Relaxed surfaces of Ta9As (Cmcm)

Miller indices refer to the conventional cell with roughly a = 3.3 Å, b = 10.4 Å, c = 20.5 Å. A slab's termination, or an adsorbate's site, needn't be the most stable one. Unless it was free, the lattice is the bulk crystal's, which may come from another functional.

A (001) slab (2 As and 18 Ta atoms), relaxed in r2SCAN+rVV10 with the first 10 atoms held:
20
Lattice="3.3848 0 0 1.6924 5.1615 0 0 0 33.6148" pbc="T T F"
Ta 1.692 3.629 11.998
Ta 3.385 1.532 13.023
Ta 3.385 4.606 14.042
Ta 1.692 2.627 15.096
Ta 3.385 0.466 16.044
As 1.692 1.683 17.57
Ta 3.385 3.746 17.57
Ta 3.385 0.466 19.097
Ta 1.692 2.627 20.045
Ta 3.385 4.606 21.099
As 3.385 3.456 7.269
Ta 1.692 1.504 7.905
Ta 1.692 4.663 8.912
Ta 3.385 2.567 9.932
Ta 1.692 0.551 10.941
Ta 3.385 1.54 22.098
Ta 1.692 3.618 23.179
Ta 1.692 0.531 24.204
Ta 3.385 2.651 25.232
Ta 1.692 4.713 26.029
